Relaxed point defects in HgCuInTe3 (I-42d)

Each is one defect in a periodic cell, named by the atoms that it adds and removes. Nearby atoms may have rearranged, and its site needn't be the most stable one. Unless it was free, the lattice is the bulk crystal's, which may come from another functional.

Hg in place of one Te atom (Cu16Hg17In16Te47, charge -1, atomic moments summing to 0.6 μB), relaxed in r2SCAN+rVV10:
96
Lattice="0 12.5724 0 12.5724 6.2862 0 3.1431 -3.1431 -19.0507" pbc="T T T"
Hg 6.389 6.29 -18.969
Hg 12.583 6.265 -18.978
Hg 9.385 9.502 -19.047
Hg 12.53 12.658 -19.048
Hg 6.191 0.883 -18.374
Te 14.235 4.653 -17.361
Te 7.89 11.167 -17.369
Hg 3.476 1.413 -17.339
Te 10.78 1.44 -17.346
Te 8.014 4.797 -17.273
Te 4.591 7.729 -17.329
Te 10.869 7.752 -17.339
Te 14.254 11.165 -17.333
In 6.184 2.77 -16.197
In 6.337 9.396 -15.89
In 12.599 9.397 -15.875
In 12.516 3.037 -15.844
Cu 3.179 6.244 -15.754
Cu 9.446 6.287 -15.769
Cu 9.396 12.49 -15.773
Cu 2.76 -0.313 -15.508
Te 4.625 4.611 -14.424
Te 8.08 1.566 -14.302
Te 10.836 4.707 -14.295
Te 8.051 7.836 -14.274
Te 4.598 11 -14.311
Te 10.856 10.973 -14.308
Te 14.348 14.107 -14.292
Te 14.299 7.862 -14.195
Cu 9.45 3.144 -12.815
Cu 3.229 3.192 -12.836
In 6.26 6.201 -12.805
Cu 3.189 9.422 -12.841
Cu 9.46 9.422 -12.819
In 6.349 0.027 -12.745
In 12.552 6.239 -12.669
In 12.599 12.535 -12.726
Te 4.617 1.685 -11.271
Te 14.297 4.549 -11.263
Te 7.989 4.58 -11.266
Te 4.621 7.946 -11.291
Te 7.993 10.855 -11.263
Te 14.314 10.862 -11.257
Te 10.899 14.245 -11.27
Te 10.875 7.969 -11.23
Hg 3.157 -0.001 -9.547
Hg 6.308 3.125 -9.535
Hg 3.15 6.314 -9.519
Hg 9.403 6.274 -9.511
Hg 6.289 9.396 -9.544
Hg 12.608 9.421 -9.534
Hg 9.426 12.563 -9.537
Hg 12.593 15.664 -9.529
Te 1.477 1.442 -7.794
Te 4.853 4.826 -7.811
Te 11.155 4.826 -7.817
Te 7.744 7.738 -7.766
Te 4.845 11.11 -7.814
Te 11.135 11.112 -7.808
Te 7.753 14.018 -7.784
Te 1.471 7.742 -7.747
In 3.164 3.15 -6.319
In 9.459 9.428 -6.302
In 3.155 9.471 -6.28
Cu 6.262 12.568 -6.259
In 9.455 15.727 -6.332
Cu 6.279 6.27 -6.239
Cu 12.597 6.259 -6.249
Cu 12.562 12.552 -6.238
Te 4.729 1.398 -4.757
Te 1.585 4.899 -4.765
Te 7.895 4.908 -4.777
Te 4.739 7.694 -4.758
Te 11.06 7.676 -4.763
Te 7.848 11.189 -4.782
Te 11.027 13.978 -4.759
Te 1.606 11.243 -4.697
Cu 3.199 6.27 -3.299
Cu 9.488 6.28 -3.303
Cu 9.416 12.601 -3.32
In 6.315 3.163 -3.207
In 6.31 9.439 -3.174
In 12.691 9.359 -3.168
Cu 3.117 12.715 -3.181
In 12.612 15.722 -3.191
Te 4.583 4.775 -1.752
Te 8.039 7.739 -1.754
Te 10.808 11.017 -1.844
Te 1.775 7.744 -1.727
Te 4.588 11.137 -1.738
Te 8.007 14.037 -1.729
Te 10.935 17.429 -1.718
Te 1.924 1.733 -1.529
Hg 12.316 12.77 -0.303
Hg 0.236 12.602 -0.166
Hg 6.221 6.356 -0.102

Hg in place of one In atom (Cu16Hg17In15Te48, charge -1), relaxed in r2SCAN+rVV10:
96
Lattice="0 12.5724 0 12.5724 6.2862 0 3.1431 -3.1431 -19.0507" pbc="T T T"
Hg 6.279 0.002 -19.047
Te 4.583 1.448 -17.315
Te 10.873 1.447 -17.316
Te 7.976 4.831 -17.334
Te 14.263 4.827 -17.33
Te 4.59 7.733 -17.322
Te 10.877 7.731 -17.317
Te 7.979 11.11 -17.329
Te 14.261 11.118 -17.33
In 6.284 3.143 -15.854
In 12.574 9.426 -15.852
Cu 3.122 -0.01 -15.771
In 12.572 3.139 -15.85
Cu 3.123 6.283 -15.773
Cu 9.409 6.28 -15.771
In 6.284 9.426 -15.849
Cu 9.41 12.563 -15.772
Te 8.043 1.578 -14.289
Te 4.541 4.73 -14.297
Te 10.827 4.727 -14.296
Te 8.042 7.862 -14.284
Te 14.327 7.859 -14.286
Te 4.539 11.012 -14.293
Te 10.828 11.01 -14.297
Te 14.332 14.152 -14.282
Cu 3.159 3.156 -12.822
Cu 9.44 3.163 -12.816
Cu 3.161 9.447 -12.802
Cu 9.451 9.439 -12.814
In 6.295 0.002 -12.717
In 6.288 6.294 -12.711
In 12.582 6.282 -12.712
In 12.575 12.576 -12.717
Te 4.595 1.699 -11.268
Te 7.982 4.592 -11.256
Te 10.885 7.979 -11.256
Te 7.984 10.868 -11.268
Te 14.269 10.87 -11.271
Te 10.874 14.273 -11.268
Te 14.265 4.589 -11.245
Te 4.597 7.98 -11.245
Hg 3.189 -0.024 -9.508
Hg 6.285 3.132 -9.522
Hg 3.089 6.315 -9.508
Hg 9.43 6.289 -9.512
Hg 12.589 9.423 -9.52
Hg 6.265 9.468 -9.499
Hg 9.42 12.574 -9.536
Hg 12.604 15.653 -9.505
Te 1.451 1.439 -7.798
Te 4.83 4.832 -7.812
Te 11.138 4.826 -7.817
Te 1.426 7.711 -7.778
Te 7.72 7.725 -7.799
Te 4.85 11.134 -7.793
Te 11.101 11.102 -7.804
Te 7.748 14.028 -7.789
In 3.135 3.149 -6.334
Hg 3.131 9.434 -6.321
In 9.397 9.43 -6.329
Cu 12.544 12.548 -6.258
Cu 6.278 12.574 -6.253
In 9.451 15.721 -6.331
Cu 6.281 6.258 -6.241
Cu 12.555 6.281 -6.244
Te 4.716 1.4 -4.772
Te 1.573 4.906 -4.764
Te 7.879 4.892 -4.762
Te 4.723 7.648 -4.776
Te 10.995 7.691 -4.776
Te 1.566 11.221 -4.759
Te 7.85 11.19 -4.755
Te 11.015 13.971 -4.763
Cu 3.164 6.292 -3.287
Cu 9.446 6.301 -3.284
Cu 3.147 12.594 -3.289
Cu 9.443 12.585 -3.291
In 6.292 3.147 -3.21
In 6.26 9.389 -3.238
In 12.575 9.433 -3.211
In 12.606 15.757 -3.235
Te 1.694 7.742 -1.75
Te 4.591 11.116 -1.751
Te 1.695 1.461 -1.728
Te 4.592 4.823 -1.726
Te 7.99 7.743 -1.732
Te 10.879 11.122 -1.733
Te 7.98 14.021 -1.736
Te 10.873 17.396 -1.731
Hg 0.014 6.293 -0.02
Hg 6.296 6.283 -0.018
Hg 3.137 9.434 -0.02
Hg 9.427 9.431 -0.005
Hg 6.282 12.552 -0.021
Hg 9.418 15.718 -0.005
Hg 12.572 18.849 -0.02

In in place of one Te atom (Cu16Hg16In17Te47, charge +1), relaxed in r2SCAN+rVV10:
96
Lattice="0 12.5724 0 12.5724 6.2862 0 3.1431 -3.1431 -19.0507" pbc="T T T"
Hg 9.374 3.158 -19.009
Hg 6.327 6.185 -19.019
Hg 12.605 12.531 -19.038
Te 14.21 4.802 -17.439
Te 14.373 11.046 -17.364
Te 10.89 1.412 -17.341
Te 4.61 7.711 -17.327
Te 10.828 7.762 -17.325
Te 7.903 11.22 -17.35
In 4.446 1.281 -17.236
Te 7.935 4.758 -17.221
In 12.555 3.121 -15.864
In 6.315 9.41 -15.891
In 12.574 9.451 -15.904
In 6.176 2.963 -15.792
Cu 3.133 6.265 -15.772
Cu 9.406 6.277 -15.773
Cu 9.411 12.567 -15.767
Cu 2.863 -0.225 -15.648
Te 10.859 4.747 -14.312
Te 4.598 4.797 -14.27
Te 8.067 7.888 -14.295
Te 14.387 7.935 -14.321
Te 10.836 11.009 -14.314
Te 4.61 11.068 -14.338
Te 14.346 14.158 -14.32
Te 8.151 1.615 -14.233
Cu 3.17 9.482 -12.873
Cu 3.231 3.214 -12.818
Cu 9.523 3.207 -12.772
Cu 9.47 9.448 -12.809
In 6.379 0.064 -12.711
In 6.322 6.334 -12.704
In 12.624 6.292 -12.747
In 12.591 12.589 -12.738
Te 4.622 1.711 -11.268
Te 8.006 4.617 -11.258
Te 14.289 4.591 -11.278
Te 4.608 8.049 -11.284
Te 10.926 7.989 -11.284
Te 7.994 10.862 -11.255
Te 14.271 10.871 -11.28
Te 10.925 14.279 -11.244
Hg 3.149 6.317 -9.586
Hg 3.157 0.021 -9.549
Hg 6.305 3.173 -9.527
Hg 9.454 6.315 -9.544
Hg 6.295 9.445 -9.503
Hg 12.592 9.443 -9.513
Hg 9.429 12.59 -9.548
Hg 12.609 15.705 -9.507
Te 1.446 1.432 -7.793
Te 4.816 4.848 -7.821
Te 11.123 4.828 -7.816
Te 1.456 7.707 -7.795
Te 7.725 7.717 -7.807
Te 4.815 11.121 -7.8
Te 11.108 11.119 -7.805
Te 7.729 14.022 -7.808
In 3.125 3.155 -6.336
In 9.415 3.152 -6.341
Cu 12.555 6.261 -6.252
In 3.137 9.412 -6.328
In 9.404 9.426 -6.346
Cu 6.259 12.577 -6.267
Cu 6.264 6.274 -6.249
Cu 12.559 12.548 -6.244
Te 4.707 1.394 -4.773
Te 1.568 4.901 -4.752
Te 7.827 4.885 -4.764
Te 10.962 7.648 -4.799
Te 4.703 7.663 -4.757
Te 1.547 11.149 -4.765
Te 7.818 11.172 -4.787
Te 10.998 13.973 -4.789
Cu 9.372 12.627 -3.363
Cu 3.145 6.301 -3.253
Cu 9.412 6.273 -3.296
In 12.529 9.407 -3.273
Cu 3.168 12.518 -3.331
In 6.252 3.149 -3.188
In 6.273 9.42 -3.201
In 12.568 15.675 -3.182
Te 10.759 11.065 -1.856
Te 1.633 1.376 -1.839
Te 4.537 4.816 -1.683
Te 1.654 7.669 -1.676
Te 7.935 7.688 -1.735
Te 4.555 11.088 -1.713
Te 7.964 14.024 -1.733
Te 10.852 17.377 -1.747
Hg 2.932 3.108 -0.073
Hg 12.524 12.29 -0.066
Hg 9.312 9.454 -0.044
Hg 0.03 12.488 -0.039
Hg 6.233 12.606 -0.021

In in place of one Te atom (Cu16Hg16In17Te47, charge -3), loosely relaxed in r2SCAN+rVV10:
96
Lattice="0 12.5724 0 12.5724 6.2862 0 3.1431 -3.1431 -19.0507" pbc="T T T"
Hg 9.462 9.433 -18.987
Hg 12.54 12.597 -18.994
Hg 6.017 0.342 -18.881
Hg 3.567 2.89 -18.849
Te 7.958 11.112 -17.355
Te 14.295 11.152 -17.391
Te 10.735 1.431 -17.348
Te 14.222 4.759 -17.315
Te 8.004 4.891 -17.296
Te 4.588 7.733 -17.32
Te 10.976 7.723 -17.321
In 4.287 1.104 -17.007
In 6.164 2.962 -16.142
In 12.487 3.082 -15.917
In 6.316 9.423 -15.887
In 12.648 9.478 -15.903
Cu 3.086 6.293 -15.764
Cu 9.479 6.321 -15.773
Cu 9.367 12.509 -15.747
Cu 2.911 -0.295 -15.497
Te 8.076 1.613 -14.297
Te 4.58 4.743 -14.349
Te 10.837 4.73 -14.283
Te 8.058 7.86 -14.277
Te 10.848 10.985 -14.3
Te 14.298 14.175 -14.289
Te 14.311 7.848 -14.24
Te 4.574 10.895 -14.184
Cu 3.204 3.194 -12.866
In 6.332 0.055 -12.79
Cu 9.469 3.151 -12.812
In 6.265 6.273 -12.77
Cu 9.441 9.454 -12.808
In 12.52 6.346 -12.688
Cu 3.123 9.375 -12.734
In 12.587 12.563 -12.747
Te 4.603 1.705 -11.29
Te 7.981 4.589 -11.277
Te 14.25 4.614 -11.263
Te 7.974 10.905 -11.269
Te 14.284 10.863 -11.277
Te 10.907 14.265 -11.255
Te 4.605 7.943 -11.207
Te 10.812 8.01 -11.183
Hg 3.138 0.029 -9.565
Hg 6.295 3.134 -9.557
Hg 3.155 6.24 -9.512
Hg 9.372 6.264 -9.502
Hg 6.295 9.453 -9.545
Hg 12.576 9.466 -9.537
Hg 9.432 12.584 -9.544
Hg 12.611 15.692 -9.529
Te 1.46 1.482 -7.815
Te 4.849 4.795 -7.78
Te 11.138 4.83 -7.823
Te 1.46 7.708 -7.788
Te 7.708 7.749 -7.784
Te 4.812 11.128 -7.826
Te 11.104 11.125 -7.788
Te 7.74 14.03 -7.802
In 3.133 3.149 -6.287
Cu 12.566 6.307 -6.286
In 3.139 9.428 -6.327
In 9.411 9.432 -6.311
Cu 6.252 12.573 -6.28
In 9.448 15.721 -6.329
Cu 6.274 6.269 -6.24
Cu 12.556 12.562 -6.236
Te 4.735 1.402 -4.768
Te 1.566 4.903 -4.751
Te 7.89 4.907 -4.779
Te 4.73 7.691 -4.774
Te 11.008 7.687 -4.788
Te 1.579 11.215 -4.817
Te 7.823 11.193 -4.791
Te 11.008 13.982 -4.761
Cu 3.155 6.327 -3.287
Cu 9.45 6.311 -3.283
Cu 3.167 12.555 -3.31
Cu 9.409 12.569 -3.311
In 6.306 3.17 -3.189
In 6.291 9.439 -3.175
In 12.557 9.423 -3.168
In 12.589 15.771 -3.202
Te 1.756 1.474 -1.793
Te 4.588 4.821 -1.779
Te 1.662 7.774 -1.778
Te 10.936 11.21 -1.779
Te 8.007 7.759 -1.726
Te 4.61 11.139 -1.72
Te 7.986 14.027 -1.739
Te 10.875 17.428 -1.714
Hg 0.104 0.043 -0.05
Hg 9.547 9.505 -0.07
Hg 6.19 6.355 -0.047
Hg 3.15 9.387 -0.01

In in place of one Te atom (Cu16Hg16In17Te47, charge -2, atomic moments summing to 0.6 μB), loosely relaxed in r2SCAN+rVV10:
96
Lattice="0 12.5724 0 12.5724 6.2862 0 3.1431 -3.1431 -19.0507" pbc="T T T"
Hg 6.301 6.236 -19.043
Hg 9.444 9.447 -18.996
Hg 12.551 12.608 -19.019
Hg 6.006 0.333 -18.883
Hg 3.249 2.873 -18.93
Te 14.242 4.771 -17.367
Te 7.972 11.145 -17.363
Te 14.274 11.17 -17.363
Te 10.792 1.458 -17.346
Te 7.954 4.822 -17.264
Te 4.595 7.735 -17.326
Te 10.927 7.713 -17.313
In 4.282 1.253 -17.082
In 6.183 2.938 -15.963
In 12.528 3.101 -15.891
In 6.338 9.425 -15.916
In 12.612 9.471 -15.906
Cu 3.116 6.29 -15.766
Cu 9.424 6.291 -15.771
Cu 9.408 12.534 -15.767
Cu 2.873 -0.235 -15.553
Te 8.117 1.594 -14.261
Te 10.834 4.728 -14.292
Te 4.593 4.767 -14.315
Te 8.051 7.87 -14.279
Te 4.601 10.984 -14.273
Te 10.847 10.996 -14.299
Te 14.328 14.171 -14.29
Te 14.314 7.893 -14.244
In 6.348 0.052 -12.752
Cu 3.21 3.215 -12.846
Cu 9.481 3.164 -12.787
Cu 3.16 9.445 -12.807
Cu 9.451 9.448 -12.812
In 6.279 6.299 -12.738
In 12.549 6.313 -12.707
In 12.593 12.569 -12.742
Te 4.603 1.708 -11.286
Te 7.987 4.598 -11.264
Te 14.27 4.607 -11.266
Te 7.981 10.88 -11.26
Te 14.281 10.869 -11.264
Te 4.598 7.996 -11.241
Te 10.855 7.995 -11.222
Te 10.914 14.262 -11.246
Hg 3.142 0.029 -9.551
Hg 6.298 3.133 -9.545
Hg 3.154 6.278 -9.537
Hg 9.397 6.285 -9.511
Hg 6.29 9.446 -9.526
Hg 12.585 9.441 -9.527
Hg 9.429 12.577 -9.542
Hg 12.61 15.692 -9.522
Te 1.454 1.457 -7.79
Te 4.845 4.819 -7.802
Te 11.139 4.83 -7.824
Te 1.463 7.711 -7.787
Te 7.714 7.742 -7.782
Te 4.819 11.131 -7.813
Te 11.111 11.118 -7.797
Te 7.745 14.023 -7.799
In 3.143 3.152 -6.304
Cu 12.565 6.271 -6.256
In 3.144 9.426 -6.325
In 9.417 9.432 -6.314
Cu 6.262 12.574 -6.268
In 9.448 15.724 -6.333
Cu 6.272 6.27 -6.238
Cu 12.562 12.552 -6.241
Te 4.733 1.4 -4.769
Te 1.575 4.902 -4.753
Te 7.883 4.902 -4.777
Te 4.722 7.684 -4.762
Te 11.004 7.674 -4.788
Te 1.577 11.175 -4.779
Te 7.825 11.19 -4.787
Te 11.019 13.983 -4.775
Cu 3.154 6.317 -3.273
Cu 9.45 6.298 -3.285
Cu 3.174 12.545 -3.311
Cu 9.397 12.614 -3.338
In 6.308 3.158 -3.191
In 6.293 9.432 -3.177
In 12.584 9.395 -3.192
In 12.602 15.713 -3.17
Te 1.778 1.468 -1.792
Te 4.591 4.806 -1.766
Te 10.858 11.142 -1.848
Te 1.658 7.699 -1.701
Te 7.998 7.736 -1.728
Te 4.604 11.12 -1.71
Te 7.988 14.027 -1.73
Te 10.888 17.414 -1.728
Hg 9.481 9.493 -0.055
Hg 0.123 12.592 -0.082
Hg 6.199 6.343 -0.033

In in place of one Cu atom (Cu15Hg16In17Te48, charge +2), loosely relaxed in r2SCAN+rVV10:
96
Lattice="0 12.5724 0 12.5724 6.2862 0 3.1431 -3.1431 -19.0507" pbc="T T T"
Te 4.591 1.453 -17.351
Te 14.264 4.833 -17.365
Te 4.586 7.73 -17.358
Te 7.995 11.13 -17.35
Te 14.265 11.112 -17.357
Te 10.857 1.432 -17.341
Te 7.98 4.831 -17.341
Te 10.87 7.73 -17.328
In 12.493 3.214 -15.954
In 6.356 9.358 -15.953
In 6.289 3.135 -15.891
In 12.566 9.433 -15.891
Cu 3.074 0.042 -15.837
Cu 3.18 6.239 -15.831
Cu 9.404 6.284 -15.79
Cu 9.409 12.568 -15.773
Te 4.647 11.12 -14.416
Te 14.212 14.04 -14.411
Te 8.056 1.594 -14.302
Te 4.538 4.704 -14.311
Te 10.8 4.729 -14.3
Te 8.061 7.868 -14.289
Te 14.334 7.882 -14.303
Te 10.812 10.998 -14.312
Cu 3.159 3.157 -12.823
Cu 9.435 3.164 -12.815
In 6.344 6.225 -12.8
In 12.526 6.356 -12.797
In 3.151 9.433 -12.761
Cu 9.451 9.442 -12.815
In 6.357 0.074 -12.66
In 12.512 12.504 -12.661
Te 4.594 1.721 -11.259
Te 14.266 10.848 -11.262
Te 8 10.879 -11.264
Te 10.857 14.262 -11.265
Te 7.993 4.581 -11.245
Te 10.869 7.994 -11.247
Te 14.136 4.719 -11.1
Te 4.72 7.845 -11.102
Hg 6.309 3.137 -9.499
Hg 9.427 6.292 -9.52
Hg 12.562 9.42 -9.499
Hg 9.422 12.573 -9.482
Hg 3.248 0.117 -9.419
Hg 3.03 6.167 -9.417
Hg 6.407 9.526 -9.423
Hg 12.454 15.594 -9.415
Te 1.438 1.46 -7.767
Te 4.842 4.805 -7.776
Te 11.099 4.837 -7.779
Te 1.456 7.738 -7.751
Te 7.747 7.718 -7.771
Te 4.826 11.103 -7.766
Te 11.122 11.114 -7.787
Te 7.728 14.015 -7.775
In 3.138 3.14 -6.279
In 3.141 9.43 -6.263
In 9.429 9.43 -6.294
In 9.412 15.717 -6.292
Cu 6.273 6.268 -6.239
Cu 12.563 6.266 -6.24
Cu 6.276 12.552 -6.237
Cu 12.565 12.554 -6.238
Te 4.729 1.386 -4.759
Te 4.732 7.674 -4.758
Te 11.015 7.676 -4.767
Te 7.863 11.194 -4.751
Te 11.011 13.964 -4.771
Te 1.572 4.907 -4.747
Te 7.854 4.91 -4.749
Te 1.567 11.195 -4.747
Cu 3.158 6.3 -3.289
Cu 9.442 6.306 -3.291
Cu 3.159 12.583 -3.289
Cu 9.445 12.592 -3.29
In 6.286 3.148 -3.194
In 6.295 9.435 -3.194
In 12.577 9.428 -3.197
In 12.569 15.716 -3.198
Te 1.703 1.446 -1.742
Te 4.582 4.835 -1.738
Te 1.697 7.734 -1.746
Te 7.984 7.733 -1.737
Te 4.589 11.121 -1.738
Te 10.872 11.121 -1.747
Te 7.985 14.022 -1.742
Te 10.866 17.407 -1.745
Hg 12.572 6.28 -0.053
Hg 3.137 3.139 -0.027
Hg 6.282 6.281 -0.034
Hg 3.152 9.412 -0.034
Hg 9.407 9.451 -0.032
Hg 6.299 12.561 -0.034
Hg 12.575 12.565 -0.045
Hg 9.422 15.719 -0.028

In in place of one Hg atom (Cu16Hg15In17Te48, charge +1), loosely relaxed in r2SCAN+rVV10:
96
Lattice="0 12.5724 0 12.5724 6.2862 0 3.1431 -3.1431 -19.0507" pbc="T T T"
Hg 6.318 0.036 -19.003
Hg 12.533 12.538 -19.005
Te 14.252 4.819 -17.352
Te 4.585 1.446 -17.308
Te 10.859 1.457 -17.319
Te 7.965 4.838 -17.319
Te 4.602 7.745 -17.343
Te 10.889 7.722 -17.303
Te 7.998 11.103 -17.331
Te 14.269 11.11 -17.324
Cu 3.127 -0.02 -15.776
In 6.283 3.142 -15.832
In 12.557 3.109 -15.819
Cu 3.121 6.294 -15.785
Cu 9.409 6.28 -15.768
In 12.574 9.428 -15.831
In 6.301 9.461 -15.821
Cu 9.411 12.566 -15.771
Te 8.048 1.577 -14.284
Te 4.532 4.742 -14.302
Te 10.828 4.729 -14.295
Te 14.336 7.849 -14.288
Te 8.042 7.863 -14.285
Te 4.534 11.018 -14.284
Te 10.823 11.016 -14.293
Te 14.34 14.144 -14.275
Cu 3.158 3.159 -12.821
Cu 9.447 3.16 -12.812
Cu 3.161 9.445 -12.806
Cu 9.441 9.447 -12.813
In 6.297 0.012 -12.708
In 6.289 6.29 -12.712
In 12.579 6.289 -12.709
In 12.575 12.569 -12.707
Te 4.594 1.706 -11.259
Te 7.983 4.589 -11.261
Te 14.269 4.585 -11.253
Te 4.594 7.984 -11.252
Te 10.879 7.988 -11.26
Te 7.981 10.874 -11.255
Te 14.273 10.869 -11.258
Te 10.879 14.271 -11.255
Hg 3.141 0.009 -9.535
Hg 6.295 3.139 -9.527
Hg 3.142 6.287 -9.527
Hg 9.424 6.295 -9.535
Hg 6.293 9.425 -9.522
Hg 12.577 9.426 -9.527
Hg 9.421 12.58 -9.528
Hg 12.581 15.703 -9.52
Te 1.44 1.44 -7.794
Te 4.839 4.827 -7.8
Te 11.119 4.83 -7.81
Te 1.444 7.721 -7.786
Te 7.727 7.724 -7.791
Te 4.834 11.121 -7.807
Te 11.118 11.117 -7.805
Te 7.726 14.016 -7.788
In 3.139 3.137 -6.34
In 9.422 3.148 -6.34
In 3.145 9.425 -6.342
In 9.415 9.435 -6.341
Cu 6.279 6.264 -6.237
Cu 12.555 6.269 -6.249
Cu 6.268 12.56 -6.242
Cu 12.559 12.551 -6.24
Te 4.705 1.39 -4.758
Te 1.577 4.889 -4.759
Te 4.717 7.677 -4.772
Te 10.998 7.677 -4.778
Te 1.577 11.189 -4.772
Te 7.866 11.196 -4.763
Te 11.006 13.976 -4.773
Te 7.876 4.902 -4.748
Cu 3.156 6.292 -3.294
Cu 9.451 6.31 -3.274
Cu 3.145 12.566 -3.279
Cu 9.446 12.591 -3.292
In 6.289 3.144 -3.21
In 6.291 9.432 -3.222
In 12.546 9.438 -3.226
In 12.605 15.706 -3.228
Te 1.69 1.451 -1.705
Te 4.583 4.826 -1.738
Te 1.691 7.719 -1.738
Te 7.967 7.728 -1.736
Te 4.606 11.125 -1.735
Te 10.881 11.13 -1.736
Te 7.99 14.028 -1.739
Te 10.891 17.404 -1.702
Hg 3.174 9.399 -0.05
Hg 0.004 6.274 0.002
Hg 6.265 6.29 -0.005
Hg 9.383 9.461 -0.048
In 0.005 12.568 0.001
Hg 6.32 12.551 -0.006
